Relaxed structures from a DFT study of interstitial H at the Σ3 (112)[1-10] symmetric tilt grain boundary in CsCl-type RuAl

They can include metastable forms and reference structures, such as a clean host or a free molecule. Learned potentials proposed many of the starting structures, and made any amorphous part.

A periodic cell (Al88HRu88), relaxed in r2SCAN with the first 24 atoms held:
177
Lattice="8.4373 5.1668 0 -8.4373 5.1668 0 0 0 27.0687" pbc="T T T"
Al 1.055 0.953 0
Ru -3.164 3.517 0
Ru 1.055 3.517 0
Ru 5.273 3.517 0
Al -3.164 6.119 0
Al 1.055 6.119 0
Al 5.273 6.119 0
Ru 1.055 8.684 0
Ru -5.273 5.135 1.256
Ru -1.054 5.135 1.256
Ru 3.164 5.135 1.256
Ru 7.382 5.135 1.256
Al -1.054 2.572 1.362
Al 3.164 2.572 1.362
Al -1.055 7.739 1.362
Al 3.164 7.739 1.362
Al -1.054 2.572 25.707
Al 3.164 2.572 25.707
Al -1.055 7.739 25.707
Al 3.164 7.739 25.707
Ru -5.273 5.135 25.813
Ru -1.054 5.135 25.813
Ru 3.164 5.135 25.813
Ru 7.382 5.135 25.813
Ru 1.054 1.678 2.455
Al -3.164 4.266 2.515
Al 1.054 4.266 2.515
Al 5.273 4.266 2.515
Ru -3.165 6.844 2.455
Ru 1.054 6.845 2.454
Ru 5.273 6.845 2.454
Al 1.054 9.433 2.515
Al -1.054 0.874 3.743
Ru -5.273 3.452 3.735
Ru -1.054 3.451 3.736
Ru 3.164 3.451 3.736
Al -5.273 6.04 3.743
Al -1.055 6.041 3.743
Al 3.164 6.04 3.741
Ru -1.054 8.618 3.736
Al -3.163 2.568 4.916
Al 1.056 2.568 4.918
Ru -7.381 5.159 4.928
Ru -3.162 5.159 4.927
Ru 1.057 5.159 4.927
Ru 5.275 5.159 4.927
Al -3.162 7.735 4.918
Al 1.055 7.735 4.918
Ru -1.053 1.736 6.165
Al -5.27 4.32 6.166
Al -1.05 4.32 6.165
Al 3.167 4.32 6.166
Ru -5.271 6.902 6.165
Ru -1.052 6.903 6.165
Ru 3.166 6.901 6.162
Al -1.051 9.487 6.166
Al 1.058 0.846 7.36
Ru -3.157 3.429 7.358
Ru 1.06 3.429 7.362
Ru 5.278 3.43 7.36
Al -3.16 6.012 7.359
Al 1.059 6.012 7.359
Al 5.276 6.011 7.357
Ru 1.059 8.597 7.361
Al -1.048 2.596 8.609
Al 3.169 2.596 8.608
Ru -5.268 5.172 8.596
Ru -1.049 5.171 8.596
Ru 3.169 5.171 8.598
Ru 7.386 5.173 8.598
Al -1.049 7.763 8.608
Al 3.172 7.76 8.599
Ru 1.062 1.714 9.791
Al -3.156 4.288 9.776
Al 1.061 4.291 9.785
Al 5.279 4.29 9.784
Ru -3.159 6.881 9.789
Ru 1.063 6.88 9.789
Ru 5.281 6.876 9.787
Al 1.058 9.458 9.784
Al -1.044 0.898 11.018
Ru -5.264 3.475 11.048
Al -5.264 6.062 11.015
Al -1.038 6.07 11.005
Al 3.17 6.061 11.015
Ru -1.045 3.484 11.073
Ru 3.169 3.488 11.071
Ru -1.052 8.653 11.071
Al -3.159 2.593 12.159
Al 1.063 2.589 12.172
Ru -3.132 5.204 12.238
Al -3.166 7.765 12.169
Al 1.063 7.761 12.168
Ru -7.377 5.191 12.254
Ru 1.056 5.195 12.273
Ru 5.281 5.201 12.27
Al -5.183 4.26 13.439
Ru -1.043 1.643 13.538
Al -1.064 4.213 13.533
Al 3.167 4.231 13.528
Ru -5.273 6.832 13.533
Ru -1.068 6.815 13.528
Ru 3.163 6.831 13.531
Al -1.057 9.378 13.524
H -6.376 3.983 14.816
Ru -3.165 5.214 14.794
Ru 1.045 5.179 14.793
Ru 5.268 5.208 14.788
Ru -7.454 5.268 14.816
Al -3.153 2.605 14.885
Al 1.061 2.624 14.9
Al 0.978 7.675 14.902
Al -3.166 7.772 14.895
Ru -5.264 3.47 15.988
Ru -1.056 3.501 15.996
Ru 3.167 3.498 15.995
Al 3.153 6.061 16.049
Ru -1.064 8.671 15.995
Al -1.09 0.922 16.076
Al -5.272 6.084 16.056
Al -1.067 6.072 16.057
Ru 1.049 1.727 17.28
Al -3.161 4.312 17.278
Al 1.054 4.3 17.288
Al 5.269 4.309 17.286
Ru -3.169 6.897 17.276
Ru 1.048 6.888 17.282
Ru 5.252 6.902 17.272
Al 1.046 9.47 17.292
Al -1.065 2.605 18.458
Al 3.158 2.607 18.461
Ru -5.278 5.181 18.464
Ru -1.057 5.181 18.472
Ru 3.159 5.181 18.471
Ru 7.377 5.182 18.476
Al -1.061 7.773 18.46
Al 3.152 7.771 18.468
Al 1.052 0.852 19.709
Ru -3.17 3.439 19.704
Ru 1.046 3.436 19.709
Ru 5.268 3.438 19.707
Al -3.169 6.019 19.706
Al 1.051 6.018 19.713
Al 5.269 6.022 19.706
Ru 1.047 8.604 19.709
Ru -1.058 1.742 20.904
Al -5.279 4.327 20.9
Al -1.062 4.326 20.903
Al 3.157 4.326 20.902
Ru -5.276 6.908 20.904
Ru -1.059 6.908 20.904
Ru 3.161 6.908 20.907
Al -1.061 9.493 20.905
Al -3.166 2.574 22.149
Ru -7.387 5.163 22.141
Ru -3.17 5.164 22.14
Ru 1.049 5.163 22.142
Ru 5.268 5.164 22.14
Al 1.052 2.572 22.151
Al -3.167 7.74 22.151
Al 1.051 7.739 22.151
Al -1.06 0.876 23.325
Ru -5.276 3.454 23.333
Ru -1.057 3.454 23.334
Ru 3.161 3.454 23.333
Al -5.278 6.043 23.326
Al -1.06 6.043 23.326
Al 3.159 6.043 23.327
Ru -1.058 8.621 23.334
Ru 1.052 1.679 24.615
Al -3.166 4.268 24.553
Al 1.053 4.268 24.554
Al 5.271 4.268 24.553
Ru -3.167 6.846 24.615
Ru 1.052 6.846 24.615
Ru 5.271 6.846 24.615
Al 1.053 9.434 24.553

A periodic cell (Al88HRu88), relaxed in r2SCAN with the first 24 atoms held:
177
Lattice="8.4373 5.1668 0 -8.4373 5.1668 0 0 0 27.0687" pbc="T T T"
Al 1.055 0.953 0
Ru -3.164 3.517 0
Ru 1.055 3.517 0
Ru 5.273 3.517 0
Al -3.164 6.119 0
Al 1.055 6.119 0
Al 5.273 6.119 0
Ru 1.055 8.684 0
Ru -5.273 5.135 1.256
Ru -1.054 5.135 1.256
Ru 3.164 5.135 1.256
Ru 7.382 5.135 1.256
Al -1.054 2.572 1.362
Al 3.164 2.572 1.362
Al -1.055 7.739 1.362
Al 3.164 7.739 1.362
Al -1.054 2.572 25.707
Al 3.164 2.572 25.707
Al -1.055 7.739 25.707
Al 3.164 7.739 25.707
Ru -5.273 5.135 25.813
Ru -1.054 5.135 25.813
Ru 3.164 5.135 25.813
Ru 7.382 5.135 25.813
Ru 1.055 1.679 2.455
Al -3.165 4.268 2.516
Al 1.054 4.267 2.517
Al 5.273 4.267 2.514
Ru -3.165 6.845 2.455
Ru 1.053 6.845 2.456
Ru 5.269 6.846 2.453
Al 1.052 9.434 2.514
Al -1.058 0.87 3.729
Ru -5.276 3.453 3.735
Ru -1.056 3.453 3.735
Ru 3.164 3.453 3.736
Al -5.274 6.043 3.744
Al -1.056 6.041 3.746
Al 3.161 6.042 3.745
Ru -1.056 8.617 3.737
Al -3.168 2.569 4.912
Al 1.059 2.573 4.92
Ru -7.385 5.161 4.925
Ru -3.164 5.16 4.93
Ru 1.054 5.16 4.932
Ru 5.272 5.159 4.926
Al -3.164 7.735 4.921
Al 1.053 7.735 4.919
Ru -1.054 1.729 6.136
Al -5.284 4.327 6.165
Al -1.055 4.319 6.169
Al 3.164 4.322 6.168
Ru -5.272 6.905 6.169
Ru -1.054 6.9 6.17
Ru 3.163 6.906 6.166
Al -1.055 9.485 6.168
Ru -3.183 3.442 7.349
Al 1.048 0.85 7.353
Ru 1.056 3.435 7.371
Ru 5.277 3.434 7.364
Al -3.162 6.019 7.368
Al 1.057 6.017 7.367
Al 5.282 6.02 7.353
Ru 1.054 8.6 7.362
Al -1.115 2.574 8.516
Al 3.175 2.613 8.61
Ru -5.282 5.189 8.604
Ru -1.052 5.168 8.608
Ru 3.187 5.19 8.593
Ru 7.384 5.173 8.604
Al -1.055 7.763 8.612
Al 3.166 7.777 8.613
Ru 1.088 1.694 9.798
Al -3.175 4.297 9.776
Al 5.278 4.295 9.791
Al 1.123 4.38 9.785
Ru -3.162 6.885 9.801
Ru 1.059 6.905 9.798
Ru 5.277 6.887 9.799
Al 1.052 9.455 9.79
H -0.025 2.923 9.976
Al -1.069 0.88 11.03
Al -5.251 6.064 11.037
Al -1.047 6.081 11.017
Al 3.165 6.072 11.022
Ru -5.273 3.492 11.081
Ru -1.093 3.509 11.123
Ru 3.168 3.489 11.082
Ru -1.055 8.655 11.082
Al -3.188 2.578 12.187
Al 1.068 2.606 12.206
Al -3.162 7.754 12.181
Al 1.056 7.773 12.181
Ru -7.385 5.208 12.28
Ru -3.149 5.187 12.279
Ru 1.052 5.209 12.284
Ru 5.267 5.19 12.282
Ru -1.058 1.66 13.541
Al -5.275 4.225 13.535
Al 3.157 4.224 13.541
Ru -5.275 6.825 13.546
Ru -1.054 6.827 13.541
Ru 3.156 6.824 13.543
Al -1.057 9.392 13.539
Al -1.047 4.232 13.571
Ru -7.384 5.206 14.797
Ru -3.169 5.211 14.797
Ru 1.057 5.203 14.812
Ru 5.27 5.21 14.798
Al -3.164 2.607 14.905
Al 1.055 2.601 14.912
Al -3.164 7.774 14.901
Al 1.055 7.769 14.901
Ru -5.273 3.499 15.994
Ru -1.054 3.493 16.006
Ru 3.166 3.498 15.999
Ru -1.053 8.663 15.994
Al -1.055 0.907 16.056
Al -5.276 6.076 16.06
Al -1.056 6.073 16.056
Al 3.165 6.077 16.06
Ru 1.053 1.721 17.282
Al -3.164 4.301 17.285
Al 1.057 4.3 17.29
Al 5.276 4.301 17.285
Ru -3.164 6.89 17.277
Ru 1.053 6.89 17.278
Ru 5.273 6.89 17.279
Al 1.056 9.467 17.285
Al -1.056 2.604 18.465
Al 3.163 2.605 18.461
Ru -5.273 5.181 18.471
Ru -1.054 5.181 18.471
Ru 3.166 5.181 18.472
Ru 7.384 5.18 18.47
Al -1.056 7.771 18.46
Al 3.163 7.772 18.46
Al 1.055 0.85 19.711
Ru -3.166 3.436 19.707
Ru 1.054 3.435 19.709
Ru 5.272 3.435 19.707
Al -3.163 6.018 19.709
Al 1.056 6.017 19.709
Al 5.275 6.017 19.71
Ru 1.053 8.602 19.707
Ru -1.054 1.74 20.906
Al -5.275 4.325 20.903
Al -1.057 4.325 20.902
Al 3.163 4.325 20.903
Ru -5.273 6.907 20.904
Ru -1.054 6.907 20.904
Ru 3.164 6.908 20.904
Al -1.056 9.492 20.902
Ru -7.385 5.161 22.142
Ru -3.166 5.162 22.141
Ru 1.053 5.162 22.141
Ru 5.272 5.162 22.142
Al -3.164 2.571 22.151
Al 1.055 2.571 22.152
Al -3.164 7.738 22.151
Al 1.055 7.737 22.151
Al -1.057 0.875 23.327
Ru -5.274 3.453 23.334
Ru -1.055 3.453 23.334
Ru 3.164 3.453 23.334
Al -5.276 6.042 23.326
Al -1.058 6.042 23.326
Al 3.161 6.042 23.325
Ru -1.055 8.62 23.333
Ru 1.053 1.678 24.616
Al -3.164 4.267 24.553
Al 1.054 4.267 24.553
Al 5.273 4.267 24.553
Ru -3.166 6.845 24.615
Ru 1.053 6.845 24.615
Ru 5.272 6.845 24.615
Al 1.054 9.434 24.554

A periodic cell (Al88HRu88), relaxed in r2SCAN with the first 24 atoms held:
177
Lattice="8.4373 5.1668 0 -8.4373 5.1668 0 0 0 27.0687" pbc="T T T"
Al 1.055 0.953 0
Ru -3.164 3.517 0
Ru 1.055 3.517 0
Ru 5.273 3.517 0
Al -3.164 6.119 0
Al 1.055 6.119 0
Al 5.273 6.119 0
Ru 1.055 8.684 0
Ru -5.273 5.135 1.256
Ru -1.054 5.135 1.256
Ru 3.164 5.135 1.256
Ru 7.382 5.135 1.256
Al -1.054 2.572 1.362
Al 3.164 2.572 1.362
Al -1.055 7.739 1.362
Al 3.164 7.739 1.362
Al -1.054 2.572 25.707
Al 3.164 2.572 25.707
Al -1.055 7.739 25.707
Al 3.164 7.739 25.707
Ru -5.273 5.135 25.813
Ru -1.054 5.135 25.813
Ru 3.164 5.135 25.813
Ru 7.382 5.135 25.813
Ru 1.054 1.679 2.454
Al -3.166 4.267 2.516
Al 1.053 4.267 2.516
Al 5.272 4.266 2.513
Ru -3.166 6.844 2.455
Ru 1.053 6.845 2.455
Ru 5.271 6.846 2.454
Al 1.053 9.434 2.515
Al -1.057 0.874 3.74
Ru -5.276 3.453 3.736
Ru -1.057 3.453 3.736
Ru 3.163 3.453 3.736
Al -5.276 6.042 3.744
Al -1.058 6.042 3.744
Al 3.16 6.043 3.743
Ru -1.056 8.618 3.735
Al -3.167 2.571 4.919
Al 1.054 2.57 4.916
Ru -7.384 5.161 4.927
Ru -3.166 5.161 4.929
Ru 1.052 5.161 4.929
Ru 5.271 5.16 4.921
Al -3.165 7.736 4.919
Al 1.052 7.737 4.918
Ru -1.055 1.738 6.156
Al -5.276 4.324 6.168
Al -1.057 4.323 6.168
Al 3.165 4.326 6.169
Ru -5.275 6.906 6.166
Ru -1.056 6.904 6.167
Ru 3.161 6.906 6.163
Al -1.059 9.49 6.164
Al 5.278 6.009 7.339
Al 1.05 0.851 7.359
Ru -3.167 3.433 7.365
Ru 1.059 3.435 7.357
Ru 5.273 3.43 7.363
Al -3.164 6.014 7.362
Al 1.056 6.015 7.364
Ru 1.047 8.602 7.359
Al -1.043 2.598 8.584
Al 3.164 2.606 8.609
Ru -5.28 5.184 8.599
Ru -1.055 5.172 8.603
Ru 3.176 5.185 8.604
Ru 7.379 5.175 8.598
Al -1.054 7.764 8.609
Al 3.14 7.782 8.6
Ru 1.054 1.72 9.795
Al -3.177 4.319 9.783
Al 1.073 4.299 9.774
Al 5.282 4.287 9.794
Ru -3.166 6.89 9.794
Ru 1.054 6.883 9.797
Ru 5.23 6.87 9.764
Al 1.055 9.459 9.785
H -2.075 2.274 10.831
Al -0.986 0.807 11.03
Al -5.269 6.07 11.018
Al -1.058 6.08 11.017
Al 3.151 6.065 11.033
Ru -5.274 3.49 11.076
Ru -1.013 3.526 11.096
Ru 3.167 3.491 11.075
Ru -1.049 8.633 11.08
Al 1.072 2.577 12.181
Al 1.058 7.749 12.179
Al -3.167 7.774 12.178
Al -3.221 2.627 12.255
Ru -7.36 5.182 12.286
Ru -3.161 5.209 12.278
Ru 1.046 5.187 12.278
Ru 5.278 5.213 12.276
Ru -1.055 1.661 13.536
Al -5.27 4.224 13.548
Al 3.165 4.221 13.531
Ru -5.267 6.824 13.539
Ru -1.06 6.825 13.541
Ru 3.155 6.82 13.55
Al -1.054 9.392 13.533
Al -1.062 4.229 13.559
Ru -7.384 5.208 14.803
Ru -3.167 5.198 14.807
Ru 1.054 5.21 14.796
Ru 5.271 5.204 14.795
Al -3.16 2.596 14.929
Al 1.056 2.606 14.898
Al -3.162 7.765 14.9
Al 1.054 7.774 14.901
Ru -5.274 3.495 16.001
Ru -1.049 3.496 16.003
Ru 3.166 3.496 15.991
Ru -1.053 8.664 15.992
Al -1.057 0.908 16.053
Al -5.274 6.074 16.057
Al -1.056 6.074 16.057
Al 3.165 6.073 16.063
Ru 1.054 1.722 17.276
Al -3.161 4.298 17.289
Al 1.06 4.3 17.285
Al 5.275 4.298 17.283
Ru -3.164 6.888 17.276
Ru 1.053 6.888 17.277
Ru 5.274 6.885 17.287
Al 1.056 9.466 17.286
Al -1.053 2.603 18.463
Al 3.163 2.604 18.457
Ru -5.272 5.18 18.471
Ru -1.052 5.18 18.471
Ru 3.166 5.178 18.472
Ru 7.383 5.179 18.469
Al -1.056 7.771 18.459
Al 3.162 7.77 18.462
Al 1.055 0.85 19.708
Ru -3.165 3.434 19.709
Ru 1.055 3.434 19.707
Ru 5.272 3.433 19.706
Al -3.163 6.016 19.709
Al 1.056 6.017 19.709
Al 5.275 6.015 19.713
Ru 1.053 8.601 19.707
Ru -1.054 1.74 20.905
Al -5.275 4.324 20.902
Al -1.056 4.324 20.902
Al 3.163 4.324 20.903
Ru -5.273 6.907 20.903
Ru -1.054 6.907 20.904
Ru 3.164 6.906 20.905
Al -1.057 9.491 20.901
Ru -7.384 5.161 22.141
Ru -3.166 5.161 22.141
Ru 1.053 5.161 22.141
Ru 5.272 5.161 22.142
Al -3.164 2.57 22.152
Al 1.055 2.57 22.151
Al -3.164 7.737 22.151
Al 1.055 7.737 22.151
Al -1.057 0.875 23.326
Ru -5.274 3.453 23.334
Ru -1.055 3.453 23.334
Ru 3.164 3.452 23.334
Al -5.276 6.042 23.325
Al -1.058 6.042 23.325
Al 3.161 6.042 23.326
Ru -1.055 8.619 23.333
Ru 1.053 1.678 24.615
Al -3.164 4.267 24.553
Al 1.054 4.267 24.553
Al 5.273 4.267 24.554
Ru -3.166 6.845 24.615
Ru 1.053 6.845 24.615
Ru 5.272 6.845 24.615
Al 1.054 9.434 24.553

A slab (Al88HRu88, net moment 8.9 μB), relaxed in r2SCAN with the first 24 atoms held:
177
Lattice="8.4373 5.1668 0 -8.4373 5.1668 0 0 0 38.54" pbc="T T F"
Al -1.054 2.571 17.3
Al 3.165 2.571 17.3
Al -1.054 7.738 17.3
Al 3.165 7.738 17.3
Ru -5.272 5.135 17.399
Ru -1.054 5.135 17.399
Ru 3.165 5.136 17.399
Ru 7.383 5.135 17.399
Al 1.055 0.956 18.665
Ru -3.163 3.521 18.657
Ru 1.055 3.522 18.657
Ru 5.274 3.521 18.657
Al -3.163 6.123 18.665
Al 1.055 6.123 18.665
Al 5.274 6.123 18.665
Ru 1.055 8.688 18.657
Ru -5.272 5.139 19.915
Ru -1.054 5.139 19.915
Ru 3.165 5.139 19.915
Ru 7.383 5.139 19.915
Al -1.054 2.576 20.02
Al 3.165 2.576 20.02
Al -1.054 7.743 20.02
Al 3.165 7.743 20.02
H 1.053 1.014 5.283
Al 1.054 2.414 6.465
Al -3.176 2.485 6.498
Ru -7.379 5.004 6.505
Ru 1.057 5.022 6.544
Ru -3.151 5.084 6.531
Ru 5.267 5.085 6.53
Al 1.054 7.565 6.456
Al -3.153 7.653 6.499
Ru -5.321 3.561 7.502
Ru -1.041 3.551 7.504
Ru 3.149 3.551 7.505
Ru -1.007 8.727 7.503
Al -1.054 0.949 7.648
Al -5.27 6.117 7.647
Al 3.171 6.121 7.649
Al -1.057 6.121 7.65
Ru 1.056 1.725 8.854
Al -3.173 4.295 8.892
Al 1.056 4.295 8.928
Al 5.284 4.295 8.891
Ru -3.161 6.894 8.863
Ru 1.057 6.883 8.854
Ru 5.273 6.894 8.863
Al 1.056 9.471 8.955
Al -1.051 2.617 10.018
Al 3.164 2.617 10.018
Al -1.049 7.783 10.019
Al 3.162 7.784 10.019
Ru -5.268 5.189 10.067
Ru -1.059 5.185 10.064
Ru 3.17 5.186 10.064
Ru 7.379 5.189 10.067
Al 1.056 0.849 11.294
Ru -3.165 3.433 11.281
Ru 1.055 3.426 11.292
Ru 5.275 3.433 11.28
Al -3.16 6.02 11.297
Al 1.056 6.012 11.29
Al 5.273 6.02 11.296
Ru 1.055 8.59 11.3
Ru -1.053 1.729 12.476
Al -5.271 4.315 12.493
Al -1.056 4.314 12.491
Al 3.166 4.314 12.491
Ru -5.272 6.896 12.476
Ru -1.051 6.895 12.477
Ru 3.163 6.896 12.477
Al -1.057 9.481 12.493
Al -3.164 2.567 13.731
Al 1.056 2.565 13.737
Ru -7.383 5.156 13.727
Ru -3.164 5.158 13.729
Ru 1.055 5.155 13.726
Ru 5.273 5.158 13.728
Al -3.162 7.734 13.731
Al 1.056 7.73 13.743
Al -1.056 0.874 14.908
Ru -1.055 3.45 14.92
Ru 3.165 3.45 14.921
Ru -5.272 3.45 14.922
Al -5.275 6.041 14.908
Al -1.056 6.041 14.908
Al 3.162 6.041 14.908
Ru -1.055 8.616 14.921
Al -3.164 4.267 16.141
Al 1.054 4.267 16.14
Al 5.273 4.267 16.141
Al 1.054 9.434 16.141
Ru 1.054 1.68 16.205
Ru -3.165 6.847 16.204
Ru 1.054 6.846 16.206
Ru 5.272 6.847 16.204
Ru 1.054 1.69 21.119
Ru -3.165 6.856 21.119
Ru 1.054 6.856 21.119
Ru 5.273 6.856 21.119
Al -3.164 4.277 21.177
Al 1.054 4.277 21.177
Al 5.273 4.277 21.177
Al 1.054 9.444 21.177
Al -1.056 0.877 22.4
Ru -5.273 3.457 22.395
Ru -1.055 3.457 22.395
Ru 3.164 3.457 22.395
Al -5.275 6.044 22.4
Al -1.056 6.044 22.4
Al 3.162 6.044 22.4
Ru -1.055 8.624 22.395
Al -3.164 2.584 23.592
Al 1.055 2.584 23.592
Ru -7.383 5.172 23.595
Ru -3.164 5.172 23.595
Ru 1.054 5.172 23.595
Ru 5.273 5.172 23.595
Al -3.164 7.751 23.592
Al 1.055 7.751 23.592
Ru -1.054 1.735 24.824
Al -5.273 4.318 24.824
Al -1.054 4.318 24.824
Al 3.164 4.318 24.824
Ru -5.272 6.902 24.824
Ru -1.054 6.902 24.824
Ru 3.165 6.902 24.824
Al -1.054 9.485 24.824
Al 1.056 0.861 26.032
Ru -3.163 3.444 26.049
Ru 1.056 3.444 26.049
Ru 5.274 3.444 26.049
Al -3.163 6.028 26.032
Al 1.056 6.028 26.032
Al 5.274 6.028 26.032
Ru 1.056 8.61 26.049
Al -1.053 2.589 27.251
Al 3.165 2.589 27.251
Ru -5.272 5.167 27.255
Ru -1.053 5.167 27.255
Ru 3.165 5.167 27.255
Ru 7.384 5.167 27.255
Al -1.053 7.756 27.251
Al 3.165 7.756 27.251
Ru 1.056 1.743 28.466
Al -3.162 4.338 28.51
Al 1.056 4.338 28.51
Al 5.275 4.338 28.51
Ru -3.163 6.909 28.466
Ru 1.056 6.909 28.466
Ru 5.274 6.909 28.466
Al 1.057 9.505 28.51
Al -1.054 0.859 29.638
Al -5.272 6.027 29.638
Al -1.054 6.026 29.638
Al 3.165 6.027 29.639
Ru -5.272 3.454 29.677
Ru -1.053 3.454 29.677
Ru 3.165 3.454 29.677
Ru -1.053 8.62 29.677
Al -3.163 2.675 30.885
Al 1.057 2.675 30.885
Al -3.163 7.842 30.885
Al 1.057 7.842 30.885
Ru -7.383 5.277 31.017
Ru -3.164 5.277 31.017
Ru 1.054 5.277 31.017
Ru 5.273 5.277 31.017
Ru -1.053 1.644 32.009
Al -5.274 4.206 32.042
Al -1.056 4.205 32.042
Al 3.163 4.206 32.042
Ru -5.272 6.811 32.01
Ru -1.053 6.81 32.009
Ru 3.165 6.811 32.01
Al -1.056 9.372 32.042

A slab (Al88HRu88, net moment 8.9 μB), relaxed in r2SCAN with the first 24 atoms held:
177
Lattice="8.4373 5.1668 0 -8.4373 5.1668 0 0 0 38.54" pbc="T T F"
Al -1.054 2.571 17.3
Al 3.165 2.571 17.3
Al -1.054 7.738 17.3
Al 3.165 7.738 17.3
Ru -5.272 5.135 17.399
Ru -1.054 5.135 17.399
Ru 3.165 5.136 17.399
Ru 7.383 5.135 17.399
Al 1.055 0.956 18.665
Ru -3.163 3.521 18.657
Ru 1.055 3.522 18.657
Ru 5.274 3.521 18.657
Al -3.163 6.123 18.665
Al 1.055 6.123 18.665
Al 5.274 6.123 18.665
Ru 1.055 8.688 18.657
Ru -5.272 5.139 19.915
Ru -1.054 5.139 19.915
Ru 3.165 5.139 19.915
Ru 7.383 5.139 19.915
Al -1.054 2.576 20.02
Al 3.165 2.576 20.02
Al -1.054 7.743 20.02
Al 3.165 7.743 20.02
Al -3.165 2.476 6.499
Al 1.054 2.476 6.499
Ru -7.38 5.081 6.529
Ru -3.161 5.081 6.528
Ru 1.057 5.081 6.528
Ru 5.276 5.081 6.529
Al -3.165 7.643 6.499
Al 1.054 7.643 6.499
Ru -5.274 3.548 7.521
Ru -1.055 3.548 7.521
Ru 3.164 3.548 7.521
Ru -1.055 8.715 7.521
Al -1.052 0.948 7.648
Al -5.271 6.115 7.648
Al -1.052 6.114 7.648
Al 3.166 6.115 7.648
Ru 1.056 1.721 8.864
Al -3.163 4.294 8.901
Al 1.056 4.294 8.901
Al 5.274 4.294 8.901
Ru -3.162 6.888 8.864
Ru 1.056 6.888 8.864
Ru 5.275 6.888 8.864
Al 1.056 9.461 8.901
Al -1.053 2.615 10.022
Al 3.166 2.615 10.022
Al -1.053 7.782 10.022
Al 3.166 7.782 10.022
Ru -5.272 5.185 10.065
Ru -1.054 5.185 10.065
Ru 3.165 5.185 10.065
Ru 7.383 5.185 10.065
Al 1.056 0.852 11.297
Ru -3.163 3.432 11.286
Ru 1.055 3.432 11.286
Ru 5.274 3.432 11.286
Al -3.163 6.019 11.297
Al 1.056 6.019 11.297
Al 5.275 6.019 11.297
Ru 1.055 8.599 11.286
Ru -1.053 1.729 12.478
Al -5.273 4.315 12.492
Al -1.054 4.315 12.492
Al 3.164 4.315 12.492
Ru -5.272 6.896 12.478
Ru -1.053 6.896 12.478
Ru 3.165 6.896 12.478
Al -1.054 9.481 12.492
Al -3.163 2.566 13.734
Al 1.056 2.566 13.734
Ru -7.383 5.157 13.729
Ru -3.164 5.157 13.728
Ru 1.055 5.157 13.728
Ru 5.273 5.157 13.728
Al -3.163 7.733 13.734
Al 1.056 7.733 13.734
Al -1.056 0.874 14.908
Ru -1.054 3.45 14.921
Ru -5.273 3.45 14.921
Ru 3.164 3.45 14.921
Al -5.275 6.041 14.908
Al -1.056 6.041 14.908
Al 3.163 6.042 14.908
Ru -1.054 8.617 14.921
Al -3.164 4.267 16.141
Al 1.054 4.267 16.141
Al 5.273 4.267 16.141
Al 1.054 9.434 16.141
Ru 1.054 1.68 16.205
Ru -3.165 6.847 16.205
Ru 1.054 6.847 16.205
Ru 5.272 6.847 16.205
Ru 1.054 1.689 21.119
Ru -3.165 6.855 21.119
Ru 1.054 6.855 21.119
Ru 5.272 6.855 21.12
Al -3.165 4.276 21.177
Al 1.054 4.276 21.177
Al 5.273 4.276 21.177
Al 1.055 9.443 21.178
Al -1.055 0.875 22.4
Ru -5.273 3.456 22.397
Ru -1.054 3.455 22.394
Ru 3.164 3.455 22.394
Al -5.275 6.042 22.4
Al -1.057 6.042 22.4
Al 3.163 6.043 22.402
Ru -1.055 8.622 22.394
Al -3.163 2.582 23.594
Al 1.056 2.582 23.591
Ru -7.381 5.17 23.597
Ru -3.165 5.17 23.596
Ru 1.054 5.171 23.594
Ru 5.274 5.171 23.594
Al -3.164 7.749 23.591
Al 1.054 7.749 23.593
Ru -1.051 1.731 24.824
Al -5.272 4.318 24.83
Al -1.054 4.313 24.82
Al 3.164 4.316 24.819
Ru -5.272 6.9 24.824
Ru -1.055 6.897 24.824
Ru 3.165 6.904 24.826
Al -1.054 9.48 24.82
Al 1.06 0.859 26.036
Ru 1.058 3.441 26.047
Ru 5.273 3.441 26.047
Al -3.165 6.025 26.035
Al 1.054 6.027 26.031
Al 5.277 6.027 26.03
Ru -3.161 3.442 26.051
Ru 1.055 8.609 26.051
Al -1.048 2.58 27.25
Ru -1.052 5.158 27.248
Ru 3.166 5.173 27.242
Ru 7.384 5.158 27.247
Al -1.057 7.747 27.249
Al 3.166 2.587 27.252
Ru -5.271 5.168 27.266
Al 3.166 7.764 27.263
Ru 1.062 1.736 28.473
Al -3.154 4.33 28.514
Al 1.057 4.337 28.507
Al 5.276 4.337 28.507
Ru -3.168 6.902 28.473
Ru 1.055 6.908 28.466
Ru 5.276 6.908 28.466
Al 1.05 9.497 28.513
Al -1.059 0.838 29.62
Al -1.047 6.005 29.621
Al 3.166 6.038 29.625
Ru -1.034 3.43 29.678
Ru -5.272 3.463 29.7
Ru 3.166 3.482 29.665
Al -5.272 6.044 29.671
Ru -1.071 8.597 29.677
Al -3.155 2.68 30.887
Al 1.105 2.658 30.892
Al -3.208 7.825 30.892
Al 1.05 7.847 30.887
Ru -7.424 5.264 30.995
Ru -3.122 5.263 30.995
Ru 1.058 5.282 31.025
Ru 5.271 5.282 31.025
Ru -1.046 1.615 31.991
Al -1.031 4.175 32.042
Al 3.165 4.183 32.037
Ru -1.058 6.782 31.992
Ru 3.165 6.808 31.991
Al -1.078 9.342 32.041
Al -5.275 4.224 32.071
Ru -5.27 6.75 32.078
H -5.263 5.557 33.305
